Relaxed structures: P-3m1 HfS2(0001) on R-3c GaF3(0001)

7 cells of HfS2(0001) on 4 of GaF3(0001), with [41-50] along [1-210]; the film is strained by +0.6% and +0.6% in the plane and −0.2% along its normal. The learned potential PET-MAD placed the film on the substrate, for up to three pairs of terminations. DFT then relaxed up to 6 Å on each side of the interface, with the rest of the substrate held and the rest of the film rigid, and the same atoms of each slab alone.

The interface (108 F, 36 Ga, 28 Hf and 56 S atoms), relaxed in r2SCAN+rVV10:
228
Lattice="-9.6583 0 0 4.8291 -8.3643 0 0 0 57.6" pbc="T T F"
F 2.479 -6.597 7.145
F 0.064 -2.415 7.145
F -1.402 -7.274 7.353
F -3.817 -3.092 7.353
F -4.212 -7.075 7.737
F -6.627 -2.893 7.737
Ga -2.645 -7.053 8.536
Ga -5.06 -2.871 8.536
Ga 2.52 -6.931 8.808
Ga 0.105 -2.749 8.808
F -0.621 -4.233 9.587
F -3.035 -0.051 9.587
F 1.489 -5.698 9.703
F -5.48 -4.319 9.698
F -0.926 -1.516 9.703
F -7.895 -0.137 9.698
F -0.976 -6.828 9.805
F -3.242 -5.717 9.785
F -3.391 -2.646 9.805
F -5.657 -1.535 9.785
F 3.972 -6.907 9.885
F 1.558 -2.725 9.885
Ga -0.062 -5.63 10.833
Ga -2.477 -1.447 10.833
Ga -4.754 -5.56 10.884
Ga -7.169 -1.378 10.884
F 0.671 -6.984 11.939
F -6.333 -5.432 11.949
F 0.876 -4.367 11.911
F -1.744 -2.802 11.939
F -8.748 -1.25 11.949
F -1.539 -0.184 11.911
F -4.156 -6.976 11.974
F -1.544 -5.421 11.964
F -3.943 -4.28 11.973
F -6.571 -2.794 11.974
F -3.959 -1.239 11.964
F -6.358 -0.098 11.973
Ga 2.405 -4.194 13.044
Ga -0.009 -0.012 13.044
Ga 0.004 -8.352 13.067
Ga -2.41 -4.17 13.067
F -3.293 -8.237 14.147
F 1.536 -8.237 14.147
F -0.879 -7.098 14.147
F 3.951 -7.098 14.147
F -3.072 -5.576 14.147
F 1.757 -5.576 14.147
F -5.708 -4.054 14.147
F -0.879 -4.054 14.147
F -3.293 -2.916 14.147
F 1.536 -2.916 14.147
F -5.487 -1.394 14.147
F -0.657 -1.394 14.147
Ga -2.415 -6.97 15.246
Ga 2.415 -6.97 15.246
Ga -4.829 -2.788 15.246
Ga 0 -2.788 15.246
F -3.95 -6.843 16.345
F 0.879 -6.843 16.345
F -1.536 -5.704 16.345
F 3.293 -5.704 16.345
F -4.172 -4.182 16.345
F 0.657 -4.182 16.345
F -6.365 -2.66 16.345
F -1.536 -2.66 16.345
F -3.951 -1.522 16.345
F 0.879 -1.522 16.345
F -6.586 0 16.345
F -1.757 0 16.345
Ga -4.829 -5.576 17.444
Ga 0 -5.576 17.444
Ga -7.244 -1.394 17.444
Ga -2.415 -1.394 17.444
F -5.487 -6.97 18.543
F -0.657 -6.97 18.543
F -3.293 -5.449 18.543
F 1.536 -5.449 18.543
F -5.708 -4.31 18.543
F -0.879 -4.31 18.543
F -7.901 -2.788 18.543
F -3.072 -2.788 18.543
F -5.708 -1.266 18.543
F -0.879 -1.266 18.543
F -8.122 -0.128 18.543
F -3.293 -0.128 18.543
Ga -2.415 -4.182 19.642
Ga 2.415 -4.182 19.642
Ga -4.829 0 19.642
Ga 0 0 19.642
F -1.536 -8.237 20.74
F 3.293 -8.237 20.74
F -3.95 -7.098 20.74
F 0.879 -7.098 20.74
F -1.757 -5.576 20.74
F 3.072 -5.576 20.74
F -3.95 -4.054 20.74
F 0.879 -4.054 20.74
F -6.365 -2.916 20.74
F -1.536 -2.916 20.74
F -4.172 -1.394 20.74
F 0.657 -1.394 20.74
Ga -2.404 -6.968 21.85
Ga 2.41 -6.979 21.822
Ga 0 -2.794 21.821
Ga -4.833 -2.777 21.851
F -3.046 -8.361 22.945
F 1.732 -8.349 22.941
F 3.958 -6.886 22.896
F -3.318 -5.716 22.924
F 1.545 -5.704 22.884
F -5.501 -4.198 22.9
F -0.693 -4.162 22.924
F 1.526 -2.667 22.91
F -3.288 -2.618 22.944
F -0.873 -1.518 22.888
F -0.877 -6.768 22.969
F -5.752 -1.578 22.994
Ga -4.887 -5.605 23.991
Ga 0.065 -5.495 24.023
Ga -2.353 -1.351 24.008
Ga -7.338 -1.428 24.077
F -6.414 -5.5 25.05
F 0.947 -4.252 25.01
F -3.979 -4.237 24.979
F -8.893 -1.195 25.067
F -1.503 -0.158 25.105
F -6.377 -0.095 25.103
F 0.699 -6.919 25.155
F -4.118 -6.83 25.166
F -1.475 -5.473 25.219
F -1.729 -2.76 25.17
F -3.894 -1.331 25.166
F -6.706 -2.695 25.281
Ga -2.506 -4.189 26.016
Ga -4.822 -0.004 26.024
Ga -4.727 -8.209 26.324
Ga -7.074 -4.273 26.343
F -5.527 -4.043 27.143
F -8.085 -0.104 27.24
F 3.716 -7.501 27.349
F 1.331 -4.772 27.432
F -2.551 -4.163 27.706
F -4.63 -0.081 27.703
S -4.254 -5.744 30.044
S -0.122 -0.975 30.049
S -1.52 -8.124 30.086
S 1.936 -6.931 30.057
S -0.805 -4.552 30.081
S -7.03 -3.34 30.058
S -3.569 -2.15 30.052
Hf 4.01 -7.332 31.46
Hf -2.198 -6.139 31.506
Hf 1.26 -4.947 31.496
Hf -4.952 -3.75 31.463
Hf -1.504 -2.558 31.495
Hf -7.713 -1.357 31.505
Hf -4.264 -0.161 31.491
S -3.593 -7.732 32.919
S -0.122 -6.538 32.927
S -6.321 -5.344 32.903
S -2.895 -4.143 32.917
S 0.564 -2.953 32.926
S -5.637 -1.766 32.913
S -2.189 -0.559 32.91
S -1.509 -8.13 35.925
S 1.94 -6.935 35.925
S -4.269 -5.74 35.925
S -0.82 -4.545 35.925
S -7.028 -3.35 35.925
S -3.579 -2.155 35.925
S -0.13 -0.96 35.925
Hf 4.01 -7.331 37.352
Hf -2.199 -6.136 37.352
Hf 1.25 -4.941 37.352
Hf -4.959 -3.746 37.352
Hf -1.509 -2.551 37.352
Hf -7.718 -1.356 37.352
Hf -4.269 -0.161 37.352
S -3.581 -7.728 38.778
S -0.132 -6.533 38.778
S -6.34 -5.338 38.778
S -2.891 -4.143 38.778
S 0.558 -2.948 38.778
S -5.651 -1.753 38.778
S -2.201 -0.558 38.778
S -1.509 -8.13 41.8
S 1.94 -6.935 41.8
S -4.269 -5.74 41.8
S -0.82 -4.545 41.8
S -7.028 -3.35 41.8
S -3.579 -2.155 41.8
S -0.13 -0.96 41.8
Hf 4.01 -7.331 43.227
Hf -2.199 -6.136 43.227
Hf 1.25 -4.941 43.227
Hf -4.959 -3.746 43.227
Hf -1.509 -2.551 43.227
Hf -7.718 -1.356 43.227
Hf -4.269 -0.161 43.227
S -3.581 -7.728 44.653
S -0.132 -6.533 44.653
S -6.34 -5.338 44.653
S -2.891 -4.143 44.653
S 0.558 -2.948 44.653
S -5.651 -1.753 44.653
S -2.201 -0.558 44.653
S -1.507 -8.125 47.663
S 1.943 -6.93 47.663
S -4.266 -5.735 47.663
S -0.817 -4.54 47.663
S -7.026 -3.345 47.663
S -3.577 -2.151 47.663
S -0.127 -0.956 47.663
Hf 4.011 -7.332 49.088
Hf -2.198 -6.137 49.088
Hf 1.251 -4.942 49.088
Hf -4.958 -3.747 49.088
Hf -1.508 -2.552 49.088
Hf -7.717 -1.357 49.088
Hf -4.268 -0.163 49.088
S -3.576 -7.724 50.514
S -0.127 -6.529 50.514
S -6.336 -5.334 50.514
S -2.887 -4.139 50.514
S 0.563 -2.944 50.514
S -5.646 -1.749 50.514
S -2.197 -0.554 50.514

The strained slab of P-3m1 HfS2(0001) alone (28 Hf and 56 S atoms), relaxed in r2SCAN+rVV10:
84
Lattice="-9.6583 0 0 4.8291 -8.3643 0 0 0 33.6" pbc="T T F"
S -1.505 -8.107 6.581
S 1.944 -6.912 6.581
S -4.265 -5.717 6.581
S -0.816 -4.522 6.581
S -7.024 -3.327 6.581
S -3.575 -2.132 6.581
S -0.126 -0.937 6.581
Hf 4.015 -7.311 8.008
Hf -2.194 -6.116 8.008
Hf 1.255 -4.921 8.008
Hf -4.954 -3.726 8.008
Hf -1.504 -2.531 8.008
Hf -7.713 -1.337 8.008
Hf -4.264 -0.142 8.008
S -3.575 -7.707 9.431
S -0.126 -6.512 9.431
S -6.335 -5.317 9.431
S -2.885 -4.123 9.431
S 0.564 -2.928 9.431
S -5.645 -1.733 9.431
S -2.195 -0.538 9.431
S -1.505 -8.101 12.43
S 1.944 -6.906 12.43
S -4.265 -5.711 12.43
S -0.816 -4.516 12.43
S -7.024 -3.321 12.43
S -3.575 -2.126 12.43
S -0.126 -0.932 12.43
Hf 4.013 -7.302 13.857
Hf -2.195 -6.107 13.857
Hf 1.254 -4.912 13.857
Hf -4.955 -3.717 13.857
Hf -1.505 -2.523 13.857
Hf -7.714 -1.328 13.857
Hf -4.265 -0.133 13.857
S -3.577 -7.699 15.283
S -0.128 -6.504 15.283
S -6.337 -5.31 15.283
S -2.887 -4.115 15.283
S 0.562 -2.92 15.283
S -5.647 -1.725 15.283
S -2.197 -0.53 15.283
S -1.505 -8.101 18.305
S 1.944 -6.906 18.305
S -4.265 -5.711 18.305
S -0.816 -4.516 18.305
S -7.024 -3.321 18.305
S -3.575 -2.126 18.305
S -0.126 -0.932 18.305
Hf 4.013 -7.302 19.732
Hf -2.195 -6.107 19.732
Hf 1.254 -4.912 19.732
Hf -4.955 -3.717 19.732
Hf -1.505 -2.523 19.732
Hf -7.714 -1.328 19.732
Hf -4.265 -0.133 19.732
S -3.577 -7.699 21.158
S -0.128 -6.504 21.158
S -6.337 -5.31 21.158
S -2.887 -4.115 21.158
S 0.562 -2.92 21.158
S -5.647 -1.725 21.158
S -2.197 -0.53 21.158
S -1.503 -8.097 24.168
S 1.946 -6.902 24.168
S -4.263 -5.707 24.168
S -0.813 -4.512 24.168
S -7.022 -3.317 24.168
S -3.573 -2.122 24.168
S -0.123 -0.927 24.168
Hf 4.014 -7.303 25.593
Hf -2.194 -6.109 25.593
Hf 1.255 -4.914 25.593
Hf -4.954 -3.719 25.593
Hf -1.504 -2.524 25.593
Hf -7.713 -1.329 25.593
Hf -4.264 -0.134 25.593
S -3.572 -7.695 27.019
S -0.123 -6.5 27.019
S -6.332 -5.306 27.019
S -2.883 -4.111 27.019
S 0.567 -2.916 27.019
S -5.642 -1.721 27.019
S -2.193 -0.526 27.019

The interface (108 F, 36 Ga, 28 Hf and 56 S atoms), relaxed in r2SCAN+rVV10:
228
Lattice="-9.6583 0 0 4.8291 -8.3643 0 0 0 60.48" pbc="T T F"
F 2.068 -6.608 7.669
F -0.347 -2.426 7.669
Ga 1.887 -6.741 9.371
Ga -0.528 -2.559 9.371
F -0.037 -6.668 9.83
F -2.451 -2.486 9.83
F -3.871 -5.138 9.912
F -6.285 -0.956 9.912
F 3.67 -6.696 10.11
F -0.715 -4.225 10.118
F 1.255 -2.514 10.11
F -3.13 -0.043 10.118
F 1.726 -5.182 10.375
F -0.689 -1 10.375
Ga -4.861 -5.651 11.229
Ga -7.276 -1.469 11.229
Ga 0.027 -5.488 11.267
Ga -2.387 -1.306 11.267
F -4.179 -7.064 12.23
F -6.594 -2.882 12.23
F 0.658 -6.936 12.336
F -1.561 -5.437 12.261
F -1.756 -2.754 12.336
F -3.976 -1.255 12.261
F -6.323 -5.428 12.374
F -3.998 -4.329 12.37
F -8.737 -1.246 12.374
F -6.412 -0.147 12.37
F 0.803 -4.255 12.473
F -1.612 -0.072 12.473
Ga -0.02 -8.356 13.399
Ga -2.435 -4.174 13.399
Ga 4.821 -8.356 13.461
Ga 2.406 -4.174 13.461
F -3.301 -8.225 14.531
F 1.505 -8.222 14.523
F -0.892 -7.105 14.521
F 3.966 -7.07 14.543
F -3.04 -5.587 14.508
F 1.765 -5.579 14.53
F -5.715 -4.043 14.531
F -0.91 -4.04 14.523
F -3.306 -2.922 14.521
F 1.552 -2.888 14.543
F -5.455 -1.405 14.508
F -0.649 -1.397 14.53
Ga -2.415 -6.97 15.629
Ga 2.415 -6.97 15.629
Ga -4.829 -2.788 15.629
Ga 0 -2.788 15.629
F -3.95 -6.843 16.728
F 0.879 -6.843 16.728
F -1.536 -5.704 16.728
F 3.293 -5.704 16.728
F -4.172 -4.182 16.728
F 0.657 -4.182 16.728
F -6.365 -2.66 16.728
F -1.536 -2.66 16.728
F -3.951 -1.522 16.728
F 0.879 -1.522 16.728
F -6.586 0 16.728
F -1.757 0 16.728
Ga -4.829 -5.576 17.827
Ga 0 -5.576 17.827
Ga -7.244 -1.394 17.827
Ga -2.415 -1.394 17.827
F -5.487 -6.97 18.926
F -0.657 -6.97 18.926
F -3.293 -5.449 18.926
F 1.536 -5.449 18.926
F -5.708 -4.31 18.926
F -0.879 -4.31 18.926
F -7.901 -2.788 18.926
F -3.072 -2.788 18.926
F -5.708 -1.266 18.926
F -0.879 -1.266 18.926
F -8.122 -0.128 18.926
F -3.293 -0.128 18.926
Ga -2.415 -4.182 20.025
Ga 2.415 -4.182 20.025
Ga -4.829 0 20.025
Ga 0 0 20.025
F -1.536 -8.237 21.123
F 3.293 -8.237 21.123
F -3.95 -7.098 21.123
F 0.879 -7.098 21.123
F -1.757 -5.576 21.123
F 3.072 -5.576 21.123
F -3.95 -4.054 21.123
F 0.879 -4.054 21.123
F -6.365 -2.916 21.123
F -1.536 -2.916 21.123
F -4.172 -1.394 21.123
F 0.657 -1.394 21.123
Ga -2.415 -6.97 22.222
Ga 2.415 -6.97 22.222
Ga -4.829 -2.788 22.222
Ga 0 -2.788 22.222
F 1.721 -8.358 23.303
F -5.695 -6.829 23.308
F -0.902 -6.821 23.328
F -3.285 -5.731 23.327
F 1.522 -5.7 23.286
F -5.448 -4.194 23.32
F -0.715 -4.169 23.298
F -8.117 -2.634 23.313
F -3.308 -2.632 23.329
F -5.704 -1.542 23.327
F -0.895 -1.519 23.292
F -7.875 0.001 23.329
Ga -4.797 -5.591 24.434
Ga -0.018 -5.538 24.381
Ga -7.22 -1.4 24.439
Ga -2.429 -1.359 24.395
F 0.899 -4.207 25.345
F 0.659 -6.96 25.409
F -1.757 -2.775 25.44
F -1.522 -0.04 25.388
F -6.376 -5.484 25.47
F -3.858 -4.383 25.504
F -6.53 -2.822 25.528
F -8.793 -1.287 25.493
F -6.282 -0.202 25.516
F -4.154 -6.993 25.58
F -1.452 -5.455 25.666
F -3.88 -1.259 25.66
Ga 2.368 -4.219 26.544
Ga 0.112 -8.252 26.627
Ga -2.291 -4.093 26.639
Ga -0.059 -0.03 26.592
F 1.252 -5.542 27.42
F -1.15 -1.374 27.491
F 1.694 -8.002 27.642
F -0.703 -3.821 27.649
F -7.916 -2.933 27.711
F 4.119 -7.153 27.817
F -6.197 -4.798 27.949
F -0.923 -8.036 27.984
F -3.331 -3.924 28.002
F -8.597 -0.598 27.965
Ga 2.522 -6.462 28.418
Ga 0.166 -2.296 28.42
F 2.185 -6.521 30.088
F 0.136 -2.467 30.117
S 0.469 -8.161 32.437
S -2.291 -5.761 32.433
S 1.155 -4.564 32.437
S -5.046 -3.373 32.437
S -7.813 -0.98 32.439
S 3.939 -6.968 32.453
S -1.616 -2.171 32.466
Hf -1.598 -7.755 33.864
Hf 1.849 -6.559 33.854
Hf -4.357 -5.366 33.875
Hf -0.912 -4.167 33.867
Hf -7.121 -2.975 33.858
Hf -3.675 -1.778 33.887
Hf -0.219 -0.587 33.888
S -3.659 -7.354 35.305
S -0.216 -6.161 35.29
S -6.431 -4.966 35.289
S -2.98 -3.776 35.305
S 0.474 -2.582 35.3
S -5.75 -1.382 35.3
S -2.295 -0.176 35.303
S 0.472 -8.152 38.311
S 3.921 -6.957 38.311
S -2.288 -5.763 38.311
S 1.162 -4.568 38.311
S -5.047 -3.373 38.311
S -1.598 -2.178 38.311
S -7.807 -0.983 38.311
Hf -1.6 -7.753 39.737
Hf 1.849 -6.558 39.737
Hf -4.359 -5.363 39.737
Hf -0.91 -4.168 39.737
Hf -7.119 -2.973 39.737
Hf -3.67 -1.778 39.737
Hf -0.22 -0.584 39.737
S -3.671 -7.356 41.163
S -0.222 -6.161 41.163
S -6.431 -4.966 41.163
S -2.982 -3.771 41.163
S 0.468 -2.576 41.163
S -5.741 -1.381 41.163
S -2.292 -0.186 41.163
S 0.472 -8.152 44.185
S 3.921 -6.957 44.185
S -2.288 -5.763 44.185
S 1.162 -4.568 44.185
S -5.047 -3.373 44.185
S -1.598 -2.178 44.185
S -7.807 -0.983 44.185
Hf -1.6 -7.753 45.612
Hf 1.849 -6.558 45.612
Hf -4.359 -5.363 45.612
Hf -0.91 -4.168 45.612
Hf -7.119 -2.973 45.612
Hf -3.67 -1.778 45.612
Hf -0.22 -0.584 45.612
S -3.671 -7.356 47.038
S -0.222 -6.161 47.038
S -6.431 -4.966 47.038
S -2.982 -3.771 47.038
S 0.468 -2.576 47.038
S -5.741 -1.381 47.038
S -2.292 -0.186 47.038
S 0.469 -8.148 50.049
S 3.918 -6.953 50.049
S -2.291 -5.758 50.049
S 1.159 -4.563 50.049
S -5.05 -3.368 50.049
S -1.601 -2.173 50.049
S -7.809 -0.979 50.049
Hf -1.598 -7.753 51.474
Hf 1.851 -6.558 51.474
Hf -4.358 -5.363 51.474
Hf -0.908 -4.168 51.474
Hf -7.117 -2.973 51.474
Hf -3.668 -1.778 51.474
Hf -0.219 -0.583 51.474
S -3.673 -7.35 52.899
S -0.223 -6.155 52.899
S -6.432 -4.96 52.899
S -2.983 -3.765 52.899
S 0.467 -2.57 52.899
S -5.742 -1.375 52.899
S -2.293 -0.18 52.899
